Relaxed structures from a DFT study of Mo on Al's site in GaAl7N8 (Cm)

They can include metastable forms and reference structures, such as a clean host or a free molecule. Learned potentials proposed many of the starting structures, and made any amorphous part.

A periodic cell (Al55Ga8MoN64, charge -2, atomic moments summing to 3.8 μB), relaxed in r2SCAN:
128
Lattice="-10.0192 -6.2314 0.0014 10.0192 -6.2314 -0.0014 -0.0004 -6.2314 10.7936" pbc="T T T"
Ga -0.006 -12.448 0.039
Al -0.001 -9.36 0.027
Ga 0.009 -6.231 0
N -1.893 -3.116 -0.001
Al 0.018 -3.116 0.003
N 0.76 -10.869 0.71
Al -2.549 -10.902 0.879
Al 2.563 -10.911 0.891
Al -7.504 -7.78 0.904
N -4.379 -7.762 0.919
Al -2.489 -7.802 0.911
N 0.626 -7.81 0.913
Al 2.515 -7.794 0.904
Al 7.532 -7.783 0.909
N 5.64 -7.75 0.917
N -4.373 -4.705 0.918
Al -2.483 -4.671 0.906
Al 2.537 -4.678 0.915
N 5.565 -4.705 0.862
N 0.633 -4.641 0.917
N 0.629 -1.605 0.915
Al 0.009 -13.998 2.701
Al -4.912 -10.908 2.702
N -2.37 -10.894 2.699
Mo -0.227 -10.916 2.707
N 3.156 -10.912 2.699
N -6.876 -7.791 2.681
Al -5 -7.779 2.698
N -1.906 -7.777 2.706
Al 0.007 -7.818 2.7
N 3.144 -7.783 2.68
Al 5.021 -7.797 2.696
N 8.111 -7.812 2.704
Al -4.981 -4.677 2.702
N -1.891 -4.67 2.699
Al 0.013 -4.673 2.695
N 3.149 -4.68 2.702
N 0.635 -3.135 3.543
Al -2.524 -12.481 3.61
Al 2.539 -12.476 3.6
N 5.616 -9.355 3.601
Al 7.517 -9.352 3.594
Al -7.482 -9.346 3.586
N -4.469 -9.304 3.631
Al -2.558 -9.321 3.61
Al 2.572 -9.339 3.604
N 5.588 -6.276 3.594
N -4.367 -6.227 3.565
Al -2.473 -6.227 3.599
N 0.598 -6.215 3.582
Al 2.508 -6.237 3.579
N 0.735 -12.663 3.713
N 0.768 -9.163 3.665
N -1.923 -12.473 5.416
N 3.097 -12.458 5.413
Al 0 -12.443 5.373
Ga -0.009 -9.379 5.362
N 3.152 -9.352 5.419
Al 5.039 -9.35 5.406
Ga -10.003 -9.331 5.382
N -6.931 -9.345 5.41
Al -5.027 -9.338 5.411
N -1.976 -9.338 5.41
N 8.072 -9.348 5.395
Ga -4.99 -6.228 5.404
N -1.891 -6.231 5.402
Al 0.024 -6.245 5.387
N 3.03 -6.236 5.401
Ga 4.981 -6.24 5.408
Al -2.5 -14.02 6.305
N 0.603 -13.981 6.341
Al 2.491 -14.011 6.297
Al -7.526 -10.903 6.309
N -4.409 -10.872 6.323
Al -2.51 -10.908 6.294
N 0.633 -10.941 6.339
Al 2.519 -10.902 6.3
N 5.651 -10.872 6.328
Al 7.541 -10.908 6.303
N -4.391 -7.821 6.331
Al -2.498 -7.785 6.306
N 0.602 -7.765 6.336
Al 2.488 -7.807 6.297
N 5.627 -7.822 6.329
N 0.605 -4.705 6.319
N -1.903 -14.017 8.098
Al -0.003 -14.016 8.101
N 3.107 -14.03 8.095
Al -10.006 -10.909 8.112
N -6.912 -10.902 8.106
Al -5.013 -10.903 8.1
N -1.898 -10.91 8.095
Al 0.004 -10.907 8.093
N 3.118 -10.902 8.102
Al 5.016 -10.904 8.095
N 8.127 -10.91 8.097
Al -5.015 -7.793 8.095
N -1.901 -7.786 8.098
Al 0.001 -7.789 8.099
N 3.107 -7.791 8.095
Al 5.004 -7.791 8.095
N -4.374 -9.347 8.948
N 5.632 -9.343 8.944
Al -2.49 -15.578 8.986
N 0.583 -15.561 8.985
Al 2.483 -15.58 9.002
Al -7.513 -12.465 9.005
N -4.408 -12.463 8.986
Al -2.506 -12.464 8.988
N 0.626 -12.458 8.956
Al 2.519 -12.466 8.988
N 5.599 -12.469 8.98
Al 7.506 -12.465 8.982
N 0.592 -9.353 8.994
Al -2.479 -9.347 8.991
Al 2.494 -9.345 8.984
N 0.617 -6.249 8.951
N -1.919 -15.576 10.774
N 3.099 -15.564 10.782
N -6.866 -12.481 10.785
Al -4.979 -12.47 10.791
N -1.95 -12.465 10.789
N 3.099 -12.47 10.784
Al 4.999 -12.471 10.777
N 8.046 -12.466 10.77
Ga -4.987 -9.339 10.789
N 3.043 -9.344 10.781
Ga 4.991 -9.337 10.777

A periodic cell (Al55Ga8MoN64, atomic moments summing to 2.5 μB), relaxed in r2SCAN:
128
Lattice="-10.0192 -6.2314 0.0014 10.0192 -6.2314 -0.0014 -0.0004 -6.2314 10.7936" pbc="T T T"
N -1.91 -9.343 0.001
Al 5.014 -6.228 -0.001
N -1.908 -3.118 0.001
Ga 5.003 -3.116 -0.002
N 0.678 -10.839 0.75
Al -2.504 -10.9 0.905
Al 2.544 -10.9 0.855
Al -7.511 -7.788 0.908
N -4.396 -7.757 0.922
Al -2.506 -7.792 0.904
N 0.617 -7.798 0.91
Al 2.511 -7.777 0.9
Al 7.522 -7.789 0.904
N 5.634 -7.75 0.921
N -4.418 -4.704 0.931
Al -2.517 -4.67 0.908
Al 2.508 -4.675 0.905
N 5.621 -4.705 0.918
N 0.611 -4.634 0.92
N 0.611 -1.589 0.928
Al -4.997 -10.912 2.705
N -1.975 -10.923 2.715
Mo 0.122 -10.937 2.722
N 3.027 -10.921 2.706
Al 4.973 -10.915 2.703
N -6.896 -7.807 2.696
Al -5.004 -7.798 2.699
N -1.911 -7.787 2.698
N 3.131 -7.772 2.687
Al 5.019 -7.785 2.695
N 8.108 -7.813 2.703
Al -0.012 -7.747 2.681
N -1.915 -4.675 2.698
Al -0.012 -4.679 2.695
N 3.121 -4.682 2.694
Al -0.015 -1.627 2.708
Al -2.502 -12.488 3.612
Al 2.517 -12.525 3.626
Al -7.501 -9.364 3.595
N 5.577 -9.36 3.595
Al 7.488 -9.361 3.595
N -4.42 -9.347 3.602
Al -2.517 -9.343 3.596
Al 2.553 -9.301 3.613
N 0.684 -9.173 3.62
N -4.408 -6.23 3.562
Al -2.506 -6.232 3.597
N 0.588 -6.207 3.59
Al 2.492 -6.228 3.586
N 5.627 -6.243 3.569
N 0.625 -3.16 3.56
N 0.63 -12.668 3.713
N -1.911 -12.473 5.412
N 3.065 -12.47 5.414
Ga 5.011 -12.467 5.41
Al 5.015 -9.351 5.407
N 8.054 -9.351 5.393
N -6.918 -9.348 5.4
Al -5.011 -9.349 5.399
N -1.955 -9.35 5.395
Ga -0.005 -9.327 5.418
N 3.115 -9.346 5.41
N -1.91 -6.234 5.396
Al 0.003 -6.228 5.39
N 3.045 -6.232 5.392
Ga 4.997 -6.234 5.399
Ga -0.004 -3.118 5.394
Al -0.01 -12.503 5.451
Al -2.511 -14.026 6.31
Al 2.502 -14.032 6.315
Al -7.52 -10.903 6.304
N -4.401 -10.874 6.32
Al -2.508 -10.911 6.301
N 0.613 -10.941 6.313
Al 2.509 -10.904 6.303
N 5.629 -10.874 6.323
Al 7.522 -10.912 6.308
N -4.393 -7.827 6.322
Al -2.501 -7.788 6.304
Al 2.503 -7.789 6.307
N 5.619 -7.824 6.322
N 0.612 -7.743 6.333
N 0.607 -4.707 6.32
N 0.612 -14.013 6.356
Al 0.004 -17.132 8.1
N -1.907 -14.017 8.103
Al -0.007 -14.019 8.11
N 3.118 -14.021 8.102
N -6.911 -10.899 8.1
Al -5.011 -10.901 8.098
N -1.898 -10.908 8.094
Al 0.001 -10.903 8.094
N 3.11 -10.9 8.096
Al 5.01 -10.904 8.099
N 8.122 -10.908 8.101
Al -5.005 -7.792 8.1
N -1.899 -7.785 8.098
Al -0.001 -7.784 8.099
N 3.112 -7.796 8.098
Al 5.009 -7.791 8.098
N 0.628 -6.235 8.943
Al -2.495 -15.58 8.996
N 0.59 -15.564 8.981
Al 2.492 -15.571 8.987
Al -7.498 -12.466 8.988
N -4.419 -12.461 8.993
Al -2.517 -12.46 8.987
N 0.622 -12.457 8.952
Al 2.52 -12.46 8.992
N 5.603 -12.463 8.992
Al 7.507 -12.462 8.99
N -4.379 -9.349 8.956
Al -2.487 -9.347 8.99
N 0.588 -9.345 8.991
Al 2.494 -9.348 8.989
N 5.63 -9.347 8.957
N 3.076 -15.559 10.782
Ga 5.018 -15.565 10.787
Al -0.008 -15.543 10.772
N -6.902 -12.474 10.788
Al -5.002 -12.468 10.791
N -1.966 -12.458 10.789
N 3.108 -12.456 10.79
N 8.067 -12.461 10.79
Ga -0.008 -12.446 10.784
Al 0.001 -9.346 10.79
N 3.049 -9.346 10.788
Ga -0.002 -6.239 10.769

A periodic cell (Al55Ga8MoN64, charge +2, atomic moments summing to 0.9 μB), relaxed in r2SCAN:
128
Lattice="-10.0192 -6.2314 0.0014 10.0192 -6.2314 -0.0014 -0.0004 -6.2314 10.7936" pbc="T T T"
N -1.904 -9.345 0.004
N -1.962 -6.229 0
N 3.106 -6.229 0.002
N -1.902 -3.116 0.005
Al -2.52 -10.907 0.854
Al 2.591 -10.909 0.872
N 0.643 -10.841 0.873
Al -7.502 -7.793 0.902
N -4.4 -7.761 0.925
Al -2.514 -7.786 0.902
N 0.61 -7.813 0.922
Al 2.509 -7.778 0.9
N 5.624 -7.752 0.921
Al 7.509 -7.8 0.901
N -4.414 -4.705 0.924
Al -2.512 -4.669 0.905
Al 2.505 -4.677 0.904
N 5.63 -4.706 0.925
N 0.61 -4.638 0.928
N 0.617 -1.585 0.926
N -1.867 -10.913 2.7
Mo 0.093 -10.921 2.703
N 3.069 -10.915 2.701
N -6.908 -7.798 2.7
Al -5.003 -7.798 2.699
N -1.905 -7.794 2.701
N 3.116 -7.776 2.695
Al 5.016 -7.781 2.694
N 8.119 -7.803 2.701
Al -0.022 -7.725 2.677
Al -5.002 -4.678 2.702
N -1.905 -4.673 2.699
Al -0.004 -4.675 2.703
N 3.113 -4.679 2.698
Al 5.004 -4.676 2.698
Al -0.018 -1.636 2.68
Al -2.51 -12.515 3.627
N 0.588 -12.517 3.636
Al 2.577 -12.494 3.612
Al -7.496 -9.36 3.603
N -4.409 -9.355 3.598
Al 7.493 -9.364 3.597
Al -2.527 -9.312 3.62
N 0.662 -9.297 3.561
Al 2.606 -9.322 3.614
N 5.584 -9.347 3.596
N -4.403 -6.235 3.562
Al -2.503 -6.223 3.601
N 0.593 -6.226 3.601
Al 2.499 -6.224 3.595
N 5.641 -6.226 3.559
N 0.627 -3.129 3.568
Ga -5.018 -12.46 5.404
N -1.902 -12.466 5.404
N 3.053 -12.466 5.405
Ga 10.006 -9.358 5.402
N -6.914 -9.348 5.399
Al -5.012 -9.35 5.404
N -1.948 -9.349 5.396
N 3.115 -9.348 5.409
Al 5.025 -9.347 5.41
N 8.054 -9.349 5.392
Ga -5.004 -6.235 5.411
N -1.909 -6.234 5.396
Al -0.004 -6.224 5.399
N 3.052 -6.231 5.393
Al -0.015 -12.479 5.482
Ga -0.018 -9.334 5.468
Al -2.507 -14.028 6.315
N 0.619 -14.003 6.326
Al 2.514 -14.032 6.312
Al -7.51 -10.903 6.306
N -4.394 -10.872 6.319
Al -2.51 -10.909 6.313
N 0.619 -10.933 6.318
Al 2.519 -10.902 6.312
N 5.624 -10.875 6.323
Al 7.516 -10.911 6.304
N -4.393 -7.827 6.321
Al -2.505 -7.779 6.312
Al 2.521 -7.788 6.308
N 5.624 -7.818 6.32
N 0.624 -7.748 6.316
N 0.615 -4.708 6.32
Al -5.005 -14.023 8.101
N -1.896 -14.016 8.101
Al 0.001 -14.019 8.101
N 3.116 -14.023 8.099
N -6.905 -10.9 8.098
Al -5.005 -10.902 8.099
N -1.892 -10.908 8.097
Al 0.005 -10.903 8.112
N 3.113 -10.901 8.099
Al 5.012 -10.904 8.102
N 8.121 -10.909 8.097
Al 10.017 -10.903 8.09
Al -5.005 -7.79 8.101
N -1.891 -7.786 8.098
Al 0.005 -7.785 8.098
N 3.115 -7.794 8.097
Al -2.494 -15.578 8.984
N 0.598 -15.578 8.985
Al 2.504 -15.576 8.981
Al -7.482 -12.464 8.986
N -4.415 -12.462 8.991
Al -2.514 -12.461 8.989
N 0.626 -12.463 8.954
Al 2.524 -12.462 8.992
N 5.605 -12.462 8.997
Al 7.503 -12.464 8.977
N -4.379 -9.347 8.954
Al -2.485 -9.347 8.993
N 0.593 -9.34 8.993
Al 2.5 -9.348 8.988
N 5.636 -9.349 8.957
N 0.637 -6.225 8.952
Al -0.018 -15.515 10.745
Ga -0.017 -6.288 10.743
N 3.056 -15.569 10.786
N -6.905 -12.472 10.792
Al -4.993 -12.469 10.786
Al 5.007 -12.462 10.791
N 8.072 -12.466 10.789
Ga -0.01 -12.445 10.783
Al 0.003 -9.356 10.787
Ga -5.001 -9.339 10.782
N 3.051 -9.349 10.791
Ga 5.002 -9.347 10.786

A periodic cell (Al27Ga4MoN32, charge +3), relaxed in HSE06:
64
Lattice="-5.0094 -6.2314 -5.3961 5.0094 -6.2314 5.3961 -5.0098 -6.2314 5.3975" pbc="T T T"
Al -5.033 -7.872 -2.731
Al -7.522 -9.363 -1.808
Al -2.486 -9.351 -1.814
N -4.381 -9.347 -1.826
N -4.42 -6.214 -1.815
Al -2.408 -6.249 -1.794
Al -2.386 -3.099 -1.789
N -6.975 -9.348 -0.002
Ga -5.019 -9.342 -0.006
N -1.899 -9.345 0.001
N -1.959 -6.234 0
Ga -0.004 -6.215 0.005
N -1.904 -3.113 0.005
Al 0.007 -3.133 0.009
Al -2.538 -10.897 0.812
Al -7.411 -10.91 0.888
N -4.401 -10.934 0.923
N 0.601 -10.875 0.944
N -4.397 -7.767 0.916
Al -2.508 -7.791 0.901
N 0.612 -7.817 0.919
Al -2.492 -4.67 0.911
N 0.61 -4.646 0.926
N 0.614 -1.587 0.919
N -6.905 -14.018 2.7
Al -5.001 -14.019 2.696
N -1.898 -14.023 2.7
N -6.929 -10.908 2.703
Al -5 -10.906 2.699
N -1.825 -10.897 2.699
Mo 0.036 -10.898 2.699
Al -5.004 -7.787 2.691
N -1.9 -7.792 2.699
Al -0.025 -7.709 2.664
N -1.895 -4.669 2.699
Al 0.002 -4.671 2.705
N 0.613 -9.363 3.547
N -4.415 -15.579 3.59
N -4.386 -12.457 3.559
Al -2.521 -12.54 3.642
N -4.421 -9.35 3.595
Al -2.548 -9.267 3.635
N -4.382 -6.229 3.556
Al -2.484 -6.215 3.592
N 0.596 -6.232 3.603
Al 2.495 -6.226 3.578
Al -5.029 -15.504 5.345
Ga -5.048 -6.323 5.331
N -1.901 -12.464 5.401
N -1.958 -9.347 5.396
N -1.908 -6.233 5.397
Al 0.003 -6.236 5.393
N 3.055 -6.231 5.394
Al -0.021 -12.469 5.484
Ga -0.04 -9.343 5.502
Al -2.503 -14.025 6.308
Al -2.515 -10.91 6.313
N 0.616 -10.934 6.315
Al -2.501 -7.777 6.308
N 0.614 -7.757 6.31
Al 2.502 -7.796 6.299
N -1.9 -14.016 8.099
N -1.898 -10.909 8.095
Al -0.004 -10.905 8.105

A periodic cell (Al27Ga4MoN32, charge +2, net moment 1 μB), relaxed in HSE06:
64
Lattice="-5.0094 -6.2314 -5.3961 5.0094 -6.2314 5.3961 -5.0098 -6.2314 5.3975" pbc="T T T"
Al -5.03 -7.866 -2.723
N -4.382 -9.356 -1.829
Al -2.487 -9.355 -1.808
N -4.434 -6.277 -1.778
Al -2.44 -6.259 -1.789
Al -2.413 -3.091 -1.785
N -6.966 -9.343 -0.005
Ga -5.015 -9.345 -0.004
N -1.907 -9.349 0.003
N -1.958 -6.235 0.003
Ga -0.003 -6.217 0.002
N -1.898 -3.113 0.01
Al -7.44 -10.909 0.878
N -4.405 -10.935 0.925
Al -2.525 -10.905 0.858
N 0.634 -10.848 0.89
N -4.396 -7.771 0.926
Al -2.507 -7.795 0.906
N 0.608 -7.813 0.915
Al -2.495 -4.67 0.909
N 0.611 -4.642 0.922
N 0.614 -1.58 0.917
N -6.907 -14.021 2.7
Al -5.003 -14.018 2.693
N -1.902 -14.026 2.7
N -6.952 -10.912 2.706
Al -5.013 -10.907 2.701
N -1.872 -10.908 2.705
Mo 0.075 -10.913 2.712
Al -5.002 -7.787 2.7
N -1.905 -7.797 2.702
Al -0.022 -7.722 2.673
N -1.898 -4.671 2.699
Al 0.001 -4.672 2.701
N 0.645 -9.302 3.55
N -4.416 -15.574 3.584
Al -2.514 -15.589 3.589
N -4.393 -12.458 3.558
Al -2.516 -12.512 3.625
N -4.425 -9.351 3.597
Al -2.536 -9.309 3.62
N -4.381 -6.225 3.556
Al -2.485 -6.224 3.592
N 0.597 -6.224 3.598
Al 2.498 -6.224 3.582
Ga -5.034 -6.281 5.349
Al -5.029 -15.522 5.352
N -1.907 -12.465 5.403
Al -5.001 -9.355 5.405
N -1.954 -9.347 5.396
N -1.9 -6.236 5.395
Al 0.007 -6.232 5.391
N 3.058 -6.23 5.393
Al -0.019 -12.478 5.475
Ga -0.026 -9.336 5.461
Al -2.506 -14.024 6.307
Al -2.51 -10.909 6.309
N 0.614 -10.932 6.308
Al -2.5 -7.78 6.303
N 0.616 -7.755 6.309
Al 2.507 -7.793 6.3
N -1.894 -14.011 8.097
N -1.895 -10.908 8.094
Al 0 -10.902 8.099

A periodic cell (Al27Ga4MoN32, charge +1, net moment 2 μB), relaxed in HSE06:
64
Lattice="-5.0094 -6.2314 -5.3961 5.0094 -6.2314 5.3961 -5.0098 -6.2314 5.3975" pbc="T T T"
Al -5.023 -7.845 -2.703
N -4.381 -9.363 -1.834
Al -2.487 -9.356 -1.81
Al -2.467 -6.272 -1.781
Al -2.438 -3.077 -1.777
N -4.389 -6.327 -1.745
N -6.958 -9.339 -0.01
Ga -5.01 -9.346 -0.006
N -1.908 -9.348 -0.002
N -1.947 -6.235 0.012
Ga 0 -6.225 0.006
N -1.894 -3.112 0.017
Al 0.011 -3.121 0.012
Al -5.021 -6.255 0.054
N 0.638 -10.875 0.81
Al -7.465 -10.909 0.862
N -4.414 -10.934 0.927
Al -2.52 -10.9 0.887
N -4.392 -7.776 0.93
Al -2.502 -7.797 0.909
N 0.609 -7.825 0.921
Al -2.5 -4.671 0.907
N 0.614 -4.645 0.924
N 0.609 -1.579 0.922
N -6.9 -14.027 2.697
Al -5.002 -14.014 2.697
N -1.902 -14.021 2.703
N -6.983 -10.909 2.704
Al -5.026 -10.908 2.704
N -1.917 -10.901 2.7
Mo 0.133 -10.897 2.703
Al -5.003 -7.791 2.698
N -1.902 -7.796 2.703
Al -0.014 -7.735 2.691
N -1.901 -4.67 2.7
Al -0.001 -4.671 2.699
N -4.382 -6.235 3.544
N -4.414 -15.574 3.576
Al -2.513 -15.58 3.587
N -4.4 -12.458 3.564
Al -2.504 -12.476 3.606
N -4.435 -9.352 3.601
Al -2.531 -9.333 3.602
N 0.655 -9.248 3.617
Al -2.487 -6.23 3.591
N 0.595 -6.215 3.597
Al 2.496 -6.222 3.583
Ga -5.036 -6.269 5.347
Al -5.022 -15.543 5.351
N -1.909 -12.465 5.402
N -1.964 -9.345 5.396
N -1.896 -6.24 5.391
Al 0.009 -6.231 5.394
N 3.046 -6.23 5.391
Ga -0.027 -9.327 5.451
Al -2.504 -14.022 6.303
Al -2.505 -10.909 6.305
N 0.61 -10.934 6.305
Al -2.505 -7.781 6.303
Al 2.507 -7.789 6.305
N 0.617 -7.747 6.323
N -1.891 -14.006 8.094
N -1.892 -10.909 8.093
Al 0.004 -10.907 8.092

A periodic cell (Al27Ga4MoN32, net moment 3 μB), relaxed in HSE06:
64
Lattice="-5.0094 -6.2314 -5.3961 5.0094 -6.2314 5.3961 -5.0098 -6.2314 5.3975" pbc="T T T"
Al -5.024 -7.85 -2.691
N -4.384 -9.383 -1.843
Al -2.493 -9.357 -1.813
Al -2.492 -6.284 -1.773
Al -2.455 -3.074 -1.782
N -4.383 -6.42 -1.683
N -6.949 -9.328 -0.014
Ga -5.006 -9.338 -0.011
N -1.921 -9.342 -0.008
Al -5.026 -6.258 0.05
N -1.947 -6.232 0.018
Ga -0.004 -6.22 0.003
N -1.894 -3.11 0.017
Al 0.006 -3.111 0.011
N 0.66 -10.835 0.739
Al -7.488 -10.898 0.853
N -4.425 -10.933 0.918
Al -2.525 -10.898 0.895
Al -2.51 -7.796 0.911
N 0.611 -7.807 0.909
Al -2.507 -4.668 0.904
N 0.612 -4.637 0.92
N 0.604 -1.572 0.922
N -4.396 -7.78 0.95
N -6.906 -14.03 2.69
Al -5.012 -14.013 2.685
N -1.91 -14.027 2.701
N -6.992 -10.916 2.703
Al -5.033 -10.91 2.7
N -1.987 -10.922 2.702
Mo 0.104 -10.939 2.724
Al -5.004 -7.79 2.707
N -1.907 -7.798 2.703
Al -0.01 -7.76 2.681
N -1.908 -4.669 2.699
Al -0.008 -4.678 2.694
N -4.384 -6.232 3.54
N -4.424 -15.559 3.564
Al -2.525 -15.578 3.588
N -4.419 -12.463 3.562
Al -2.518 -12.478 3.607
N -4.444 -9.352 3.605
Al -2.53 -9.349 3.593
N 0.682 -9.196 3.613
Al -2.492 -6.233 3.588
N 0.589 -6.213 3.585
Al 2.49 -6.225 3.581
Al -5.024 -15.541 5.361
N -1.92 -12.465 5.405
N -1.963 -9.342 5.392
Ga -0.012 -9.332 5.407
N -1.898 -6.238 5.387
Al 0.005 -6.23 5.384
N 3.045 -6.226 5.387
Al -2.507 -14.019 6.303
Al -2.504 -10.905 6.299
N 0.608 -10.933 6.309
Al -2.508 -7.779 6.297
Al 2.502 -7.784 6.303
N 0.612 -7.742 6.317
N -1.885 -14.003 8.091
N -1.894 -10.91 8.09
Al 0.004 -10.9 8.093
Ga -0.015 -12.462 10.757

A periodic cell (Al27Ga4MoN32, charge -1, net moment 4 μB), relaxed in HSE06:
64
Lattice="-5.0094 -6.2314 -5.3961 5.0094 -6.2314 5.3961 -5.0098 -6.2314 5.3975" pbc="T T T"
Al -5.018 -7.783 -2.691
N -4.393 -9.365 -1.845
Al -2.503 -9.347 -1.803
Al -2.473 -3.084 -1.766
Al -2.47 -6.278 -1.75
N -4.317 -6.459 -1.616
Ga -0.02 -12.454 0.029
N -6.942 -9.323 -0.001
Ga -5.003 -9.322 -0.01
N -1.923 -9.339 0.002
N -1.928 -6.23 0.049
Ga 0.006 -6.224 0.028
N -1.888 -3.115 0.04
Al 0.008 -3.115 0.027
Al -5.011 -6.24 0.061
Al -7.486 -10.896 0.873
N -4.439 -10.928 0.913
Al -2.54 -10.901 0.899
Al -2.51 -7.794 0.932
N 0.614 -7.811 0.931
Al -2.504 -4.668 0.928
N 0.621 -4.639 0.937
N 0.624 -1.594 0.925
N -4.395 -7.778 0.977
N -6.893 -14.031 2.704
Al -5.007 -14.013 2.699
N -1.918 -14.03 2.716
Mo 0.015 -11.032 2.708
N -6.963 -10.917 2.717
Al -5.015 -10.907 2.709
N -2.091 -10.899 2.702
Al -5.01 -7.788 2.73
N -1.904 -7.794 2.724
Al 0.002 -7.777 2.716
N -1.909 -4.669 2.723
Al -0.008 -4.666 2.709
N -4.423 -15.554 3.579
Al -2.525 -15.575 3.606
N -4.424 -12.467 3.585
Al -2.515 -12.467 3.61
N -4.451 -9.346 3.625
Al -2.539 -9.342 3.613
N -4.392 -6.241 3.568
Al -2.503 -6.233 3.611
N 0.585 -6.202 3.591
Al 2.486 -6.23 3.591
N 0.703 -9.171 3.661
Al -5.018 -15.545 5.376
N -1.917 -12.465 5.419
N -1.959 -9.343 5.41
Ga -0.003 -9.35 5.401
N -1.891 -6.241 5.401
Al 0.007 -6.236 5.392
N 3.031 -6.23 5.391
N -4.323 -17.059 6.103
Al -2.504 -14.02 6.317
Al -2.497 -10.903 6.313
Al -2.498 -7.782 6.313
Al 2.496 -7.785 6.315
N 0.61 -7.74 6.338
N 0.617 -10.93 6.35
N -1.886 -14.005 8.102
N -1.895 -10.907 8.108
Al 0.006 -10.905 8.126

A periodic cell (Al27Ga4MoN32, charge -2, net moment 5 μB), relaxed in HSE06:
64
Lattice="-5.0094 -6.2314 -5.3961 5.0094 -6.2314 5.3961 -5.0098 -6.2314 5.3975" pbc="T T T"
Al -5.005 -7.758 -2.696
N -4.389 -9.361 -1.872
Al -2.499 -9.337 -1.823
Al -2.458 -6.238 -1.793
Al -2.423 -3.11 -1.79
N -4.274 -6.429 -1.676
Ga -0.006 -12.447 0.027
Al 0.005 -9.36 0.018
N -6.931 -9.323 -0.012
Ga -4.999 -9.319 -0.035
N -1.921 -9.339 -0.023
Al -4.994 -6.224 -0.009
N -1.926 -6.226 0.034
Ga 0.003 -6.237 0.019
N -1.875 -3.12 0.041
Al 0.01 -3.108 0.023
Al -7.441 -10.908 0.898
N -4.445 -10.932 0.851
Al -2.547 -10.901 0.872
N -4.39 -7.767 0.944
Al -2.506 -7.792 0.909
N 0.625 -7.819 0.919
Al -2.5 -4.67 0.918
N 0.628 -4.643 0.921
N 0.627 -1.589 0.919
N -6.884 -14.03 2.684
Al -5.006 -14.029 2.696
N -1.912 -14.038 2.708
N -6.836 -10.91 2.706
Al -4.892 -10.908 2.696
N -2.348 -10.894 2.697
Mo -0.193 -10.917 2.691
Al -5.006 -7.774 2.704
N -1.909 -7.78 2.709
Al 0.004 -7.824 2.699
N -1.901 -4.669 2.714
Al -0.001 -4.672 2.694
N -4.425 -15.57 3.585
Al -2.526 -15.581 3.604
N -4.427 -12.508 3.594
Al -2.525 -12.48 3.605
N -4.463 -9.302 3.631
Al -2.556 -9.321 3.607
N -4.39 -6.237 3.553
Al -2.501 -6.227 3.606
N 0.586 -6.218 3.563
Al 2.484 -6.242 3.571
N 0.769 -9.164 3.671
N -1.909 -12.472 5.408
Ga 0.005 -9.363 5.374
N -1.96 -9.338 5.404
N -1.873 -6.257 5.386
Al 0.015 -6.252 5.368
N 3.035 -6.238 5.369
N -4.245 -17.103 6.095
Al -2.495 -14.025 6.305
Al -2.49 -10.908 6.294
N 0.621 -10.935 6.34
Al -2.494 -7.78 6.305
Al 2.502 -7.791 6.304
N 0.618 -7.749 6.333
N -1.874 -14.002 8.08
N -1.896 -10.909 8.092
Al 0.007 -10.907 8.114

A periodic cell (Al27Ga4MoN32, charge -3), relaxed in HSE06:
64
Lattice="-5.0094 -6.2314 -5.3961 5.0094 -6.2314 5.3961 -5.0098 -6.2314 5.3975" pbc="T T T"
Al -5.031 -7.691 -2.733
N -4.423 -9.34 -1.901
Al -2.551 -9.316 -1.854
Al -2.551 -6.209 -1.795
Al -2.489 -3.137 -1.782
N -4.399 -6.322 -1.67
N -2.035 -9.252 -0.078
N -6.827 -9.284 -0.021
Ga -4.901 -9.302 -0.03
N -1.962 -6.209 0.022
Ga -0.018 -6.22 -0.001
N -1.905 -3.146 0.037
Al -0.007 -3.141 0.01
Al -0.112 -9.31 0.062
Ga -0.157 -12.488 0.17
Al -7.179 -10.894 0.905
N -4.384 -10.929 0.889
Al -2.299 -10.91 0.916
Al -2.539 -7.762 0.921
N 0.624 -7.766 0.893
Al -2.534 -4.676 0.936
N 0.601 -4.652 0.922
N 0.642 -1.683 0.907
N -4.405 -7.731 0.995
Mo 0.126 -10.904 2.111
N -6.927 -13.99 2.69
Al -5.039 -14.018 2.722
N -1.937 -14.045 2.705
Al -4.876 -10.909 2.706
Al -0.035 -7.909 2.664
N -1.943 -7.779 2.718
N -1.946 -4.673 2.731
Al -0.038 -4.676 2.693
N -6.791 -10.911 2.754
N -2.09 -10.911 2.771
Al -5.021 -7.775 2.759
N 0.54 -6.251 3.52
Al 2.424 -6.268 3.538
N -4.467 -15.556 3.623
Al -2.545 -15.579 3.644
N -4.39 -12.493 3.583
Al -2.481 -12.473 3.609
Al -2.512 -9.352 3.604
N -4.424 -9.328 3.629
N 0.678 -9.286 3.666
N -4.438 -6.233 3.659
Al -2.526 -6.229 3.655
N 2.847 -6.334 5.316
N -1.913 -12.462 5.427
Al -0.01 -12.461 5.431
N -1.956 -9.351 5.414
Ga -0.012 -9.374 5.404
N -1.799 -6.269 5.39
Al 0.113 -6.263 5.365
N -3.933 -16.931 6.007
Al -2.497 -14.034 6.297
Al -2.516 -10.908 6.301
Al -2.499 -7.772 6.295
Al 2.45 -7.833 6.314
N 0.589 -10.945 6.386
N 0.581 -7.791 6.363
N -1.904 -14.041 8.086
N -1.929 -10.912 8.101
Al -0.023 -10.912 8.173
